Relaxed structures from a DFT study of the reaction O-H* + Si(OEt)4 → O-Si(OEt)3* + EtOH (first ligand exchange) on amorphous InGaZnO4 with 6.9 OH per nm²

They can include metastable forms and reference structures, such as a clean host or a free molecule. Learned potentials proposed many of the starting structures, and made any amorphous part.

A slab (C6Ga12H28In12O58SiZn12), relaxed in r2SCAN+rVV10 with the first 49 atoms held:
129
Lattice="10.829 0 0 0.3179 10.7511 0 0 0 30" pbc="T T F"
H 6.159 1.301 6.038
H 9.985 6.903 6
O 6.706 1.677 6.732
H 1.832 8.44 6.737
O 10.09 6.826 6.95
O 8.868 9.608 7.05
H 6.772 5.285 7.134
O 2.513 8.651 7.381
H 3.297 10.146 7.561
Zn 3.717 7.121 7.902
Zn 6.086 3.032 8.03
O 6.423 4.947 7.963
O 2.601 5.678 8.016
In 7.698 0.346 8.124
Zn 0.766 6.134 8.088
Ga 9.493 8.29 8.071
O 3.888 10.652 8.162
O 5.386 7.717 8.442
O 4.489 2.702 9.114
O 0.259 7.92 9.051
O 1.716 3.176 9.243
Zn 1.709 9.127 9.236
Ga 4.83 9.322 9.173
O 7.258 2.042 9.269
In 2.622 1.39 9.402
H 9.552 5.044 9.396
O 10.501 5.272 9.447
O 8.415 7.617 9.45
O 6.345 10.305 9.376
In 3.377 4.463 9.578
In 6.727 6.307 9.645
O 9.246 10.39 9.787
O 0.994 0.127 9.881
O 3.435 8.628 10.243
In 5.629 1.426 10.6
O 8.09 4.944 10.619
O 4.987 5.459 10.582
Ga 10.218 0.599 10.681
O 9.913 2.411 10.734
Zn 8.079 2.971 10.749
In 10.23 7.105 10.838
In 7.68 9.351 10.783
In 0.573 3.853 10.89
O 3.678 0.929 11.12
O 2.184 5.177 11.183
Zn 4.381 7.154 11.381
O 6.286 7.765 11.385
O 6.467 2.804 11.964
Zn 2.419 8.978 11.968
O 0.561 8.506 11.884
O 6.585 0.078 11.969
O 1.541 2.362 12.117
O 10.4 5.536 12.209
Zn 5.674 4.572 12.292
Ga 8.681 4.973 12.438
O 9.967 0.341 12.523
O 8.762 8.314 12.463
Ga 2.898 1.196 12.866
O 3.306 7.321 12.905
Ga 7.106 7.531 13.065
Ga 10.278 9.336 13.095
O 8.905 3.296 13.203
O 7.183 5.71 13.212
In 2.32 5.425 13.281
O 3.052 10.111 13.316
In 10.751 2.178 13.442
In 6.553 1.268 13.597
O 4.273 4.607 13.668
O 4.456 1.652 13.885
Zn 4.107 8.629 14.142
O 6.015 8.468 14.184
O 1.629 1.332 14.451
O 0.974 4.07 14.521
Ga 4.74 3.239 14.775
O 10.806 9.595 14.84
O 1.379 6.58 14.853
O 7.475 0.013 15.008
O 6.611 2.939 15.02
Ga 8.412 3.376 15.017
Zn 1.876 10.287 15.176
H 1.889 7.279 15.31
O 9.749 2.123 15.447
O 9.138 4.967 15.524
Ga 7.011 9.201 15.554
Ga 0.222 5.365 15.743
O 8.32 7.931 15.696
O 2.949 8.727 15.745
Zn 9.241 0.32 15.757
In 1.486 2.557 16.088
O 3.606 3.196 16.273
Zn 10.249 8.45 16.317
H 3.478 8.915 16.53
Ga 8.516 6.342 16.624
H 3.645 3.996 16.812
H 4.265 6.597 16.925
O 5.828 9.386 16.92
O 1.396 0.672 17.011
O 10.353 6.677 16.97
O 0.953 4.269 17.193
O 9.937 10.083 17.389
H 0.625 0.434 17.546
O 7.28 5.696 17.729
H 6.499 1.2 17.774
H 4.049 0.796 17.883
H 2.95 5.909 17.9
C 3.997 6.223 17.917
H 9.151 9.932 17.942
H 0.42 4.286 17.993
H 4.639 5.367 18.145
H 6.761 6.38 18.179
H 5.683 2.672 18.289
Si 6.039 9.19 18.494
C 5.908 1.643 18.581
C 4.626 0.869 18.809
H 3.542 8.16 18.772
O 7.649 9.235 18.822
C 4.19 7.298 18.97
O 5.561 7.713 19.027
O 5.185 10.297 19.318
H 6.513 1.669 19.49
H 9.828 7.847 19.471
H 4.001 1.365 19.555
H 8.416 6.888 19.935
H 3.925 6.917 19.959
C 9.007 7.77 20.187
C 8.153 9.015 20.156
H 8.734 9.901 20.428
H 7.317 8.936 20.856
H 9.433 7.633 21.183

A slab (C6Ga12H28In12O58SiZn12), relaxed in r2SCAN+rVV10 with the first 49 atoms held:
129
Lattice="10.829 0 0 0.3179 10.7511 0 0 0 30" pbc="T T F"
H 6.159 1.301 6.038
H 9.985 6.903 6
O 6.706 1.677 6.732
H 1.831 8.44 6.737
O 10.09 6.826 6.95
O 8.868 9.608 7.05
H 6.772 5.285 7.134
O 2.513 8.651 7.381
H 3.297 10.146 7.561
Zn 3.717 7.121 7.902
Zn 6.086 3.032 8.03
O 6.423 4.947 7.963
O 2.601 5.678 8.016
In 7.698 0.346 8.124
Zn 0.766 6.134 8.088
Ga 9.493 8.29 8.071
O 3.888 10.652 8.162
O 5.386 7.717 8.442
O 4.489 2.702 9.114
O 0.259 7.92 9.051
O 1.716 3.176 9.243
Zn 1.709 9.127 9.236
Ga 4.83 9.322 9.173
O 7.258 2.042 9.269
In 2.622 1.39 9.402
H 9.552 5.044 9.396
O 10.501 5.272 9.447
O 6.345 10.305 9.376
O 8.415 7.617 9.45
In 3.377 4.463 9.578
In 6.727 6.307 9.645
O 9.246 10.389 9.787
O 0.994 0.127 9.881
O 3.435 8.629 10.243
In 5.629 1.426 10.6
O 8.09 4.944 10.619
O 4.987 5.459 10.582
Ga 10.218 0.599 10.681
O 9.913 2.411 10.734
Zn 8.079 2.971 10.749
In 10.23 7.105 10.838
In 7.68 9.351 10.783
In 0.573 3.853 10.89
O 3.678 0.929 11.12
O 2.184 5.177 11.183
Zn 4.381 7.154 11.381
O 6.287 7.765 11.385
O 6.467 2.804 11.964
Zn 2.419 8.977 11.968
O 0.562 8.504 11.883
O 6.583 0.076 11.967
O 1.544 2.36 12.112
O 10.399 5.538 12.21
Zn 5.672 4.573 12.295
Ga 8.679 4.98 12.437
O 9.969 0.337 12.524
O 8.76 8.316 12.466
Ga 2.9 1.191 12.866
O 3.309 7.319 12.907
Ga 7.102 7.54 13.072
Ga 10.281 9.331 13.097
O 8.904 3.299 13.193
O 7.18 5.716 13.214
In 2.316 5.427 13.279
O 3.052 10.106 13.321
In 10.756 2.18 13.432
In 6.558 1.27 13.589
O 4.266 4.6 13.669
O 4.462 1.646 13.879
O 6.012 8.47 14.205
Zn 4.102 8.62 14.152
O 1.638 1.335 14.446
O 0.973 4.074 14.521
Ga 4.738 3.232 14.772
O 1.351 6.594 14.829
O 10.81 9.587 14.842
O 7.476 0.019 15.004
O 6.613 2.941 15.021
Ga 8.416 3.377 15.005
Zn 1.883 10.294 15.186
H 1.865 7.292 15.284
O 9.755 2.126 15.428
O 9.134 4.969 15.518
Ga 7.008 9.21 15.569
Zn 9.258 0.312 15.708
Ga 0.221 5.376 15.741
O 8.332 7.952 15.689
O 2.936 8.715 15.745
In 1.478 2.566 16.081
O 3.624 3.145 16.284
Zn 10.239 8.465 16.347
Ga 8.509 6.35 16.603
H 3.434 8.83 16.563
H 3.708 3.896 16.883
O 1.354 0.69 17.008
O 10.341 6.68 16.97
O 5.9 9.408 17
H 6.672 1.538 17.207
O 0.97 4.288 17.181
O 10.016 10.134 17.372
H 0.534 0.432 17.463
O 7.224 5.767 17.696
H 3.722 0.306 17.956
H 8.991 2.066 17.998
H 0.486 4.338 18.01
H 9.271 10.219 17.992
H 6.923 6.518 18.227
C 6.936 1.461 18.268
H 7.863 3.389 18.373
Si 6.389 9.686 18.502
O 7.25 0.089 18.577
C 8.116 2.347 18.591
H 6.064 1.763 18.859
H 3.165 9.888 18.943
C 3.92 10.682 18.975
O 7.119 8.345 19.085
H 9.76 8.133 19.535
O 5.15 10.121 19.451
H 2.194 1.428 19.563
H 8.377 2.269 19.648
H 8.958 6.585 19.826
C 3.157 1.039 19.9
H 3.882 1.855 19.906
C 9.103 7.593 20.219
C 7.776 8.299 20.362
H 7.916 9.317 20.741
H 3.05 0.669 20.921
H 7.119 7.768 21.057
H 9.598 7.521 21.189
